Relaxed surfaces of CoTe3 (P-31m)

Miller indices refer to the conventional cell with roughly a = 6.5 Å, c = 5.3 Å. A slab's termination, or an adsorbate's site, needn't be the most stable one. Unless it was free, the lattice is the bulk crystal's, which may come from another functional.

A (0001) slab (6 Co and 18 Te atoms), relaxed in r2SCAN+rVV10:
24
Lattice="6.7725 0 0 -3.3863 5.8652 0 0 0 27.0041" pbc="T T F"
Te 4.186 0 7.009
Te 1.293 2.24 7.009
Te -2.093 3.625 7.009
Co 3.386 1.955 8.494
Co 0 3.91 8.494
Te 2.516 0 9.782
Te -1.258 2.179 9.782
Te 2.128 3.686 9.782
Te 4.326 0 12.168
Te 1.223 2.119 12.168
Te -2.163 3.746 12.168
Co 3.386 1.955 13.502
Co 0 3.91 13.502
Te 2.447 0 14.836
Te -1.223 2.119 14.836
Te 2.163 3.746 14.836
Te 4.256 0 17.222
Te 1.258 2.179 17.222
Te -2.128 3.686 17.222
Co 3.386 1.955 18.51
Co 0 3.91 18.51
Te 2.586 0 19.995
Te -1.293 2.24 19.995
Te 2.093 3.625 19.995

A (11-22) slab (12 Co and 36 Te atoms), relaxed in r2SCAN+rVV10:
48
Lattice="8.4422 0 0 0 11.7303 0 0 0 26.3901" pbc="T T F"
Te 8.378 5.773 7.586
Te 8.334 9.517 7.59
Te 0.151 1.83 8.017
Te 3.082 11.23 8.162
Te 2.292 7.302 8.596
Te 2.226 3.378 8.915
Te 5.971 8.324 9.021
Co 8.372 7.648 9.34
Co 1.741 9.563 9.313
Te 5.608 0.083 9.356
Co 8.261 4.004 9.414
Te 5.731 4.033 9.627
Te 8.324 5.855 11.015
Te 8.343 9.5 11.026
Co 5.801 9.876 10.985
Co 5.57 1.916 11.142
Te 8.066 2.145 11.061
Te 3.037 1.97 11.397
Te 3.256 9.717 11.361
Te 2.771 5.896 11.596
Te 5.774 11.716 12.741
Te 5.404 3.784 12.77
Te 5.603 8.027 12.753
Co 2.939 3.863 13.207
Co 3.079 7.867 13.183
Te 0.245 0.014 13.649
Te 0.415 3.704 13.637
Te 0.614 7.947 13.62
Te 3.248 5.834 14.795
Te 2.763 2.013 15.03
Te 2.982 9.76 14.993
Co 0.449 9.814 15.248
Te 6.395 9.586 15.329
Co 0.217 1.855 15.406
Te 6.118 2.23 15.364
Te 6.136 5.875 15.375
Te 0.287 7.697 16.764
Co 6.199 7.727 16.976
Te 0.411 11.647 17.034
Co 4.277 2.168 17.077
Co 6.088 4.083 17.05
Te 0.047 3.406 17.369
Te 3.792 8.352 17.475
Te 3.726 4.428 17.794
Te 2.937 0.5 18.228
Te 5.867 9.9 18.373
Te 6.126 2.214 18.8
Te 6.082 5.957 18.804

A (10-12) slab (10 Co and 30 Te atoms), relaxed in r2SCAN+rVV10:
40
Lattice="6.7725 0 0 0 12.7673 0 0 0 26.6031" pbc="T T F"
Te 5.049 1.957 7.279
Te 1.583 1.445 7.564
Co 0.069 3.229 8.536
Te 4.628 11.506 8.473
Te 6.195 5.599 8.619
Co 3.468 1.695 9.229
Te 1.117 10.504 9.376
Te 2.21 3.739 9.642
Te 4.603 8.946 9.775
Te 5.542 2.367 10.376
Te 0.912 6.834 10.726
Co 3.361 11.033 10.653
Te 2.541 0.508 11.146
Co 6.715 9.219 11.248
Te 4.613 4.851 11.778
Te 5.518 11.332 11.93
Te 2.119 9.853 12.424
Te 1.244 3.404 12.468
Co 0.014 5.579 12.843
Te 5.83 7.897 13.221
Te 4.329 1.472 13.382
Co 3.372 3.789 13.76
Te 2.142 5.964 14.135
Te 1.268 12.282 14.179
Te 4.64 10.804 14.673
Te 5.546 4.518 14.825
Co 3.443 0.149 15.355
Te 0.845 8.861 15.457
Te 2.474 2.534 15.877
Co 0.025 11.103 15.95
Te 4.616 7.001 16.227
Te 5.556 0.422 16.828
Te 1.176 5.629 16.961
Te 2.269 11.632 17.227
Co 6.69 7.673 17.374
Te 3.964 3.769 17.985
Co 3.318 6.139 18.068
Te 5.531 10.63 18.13
Te 1.803 7.923 19.039
Te 5.109 7.411 19.324
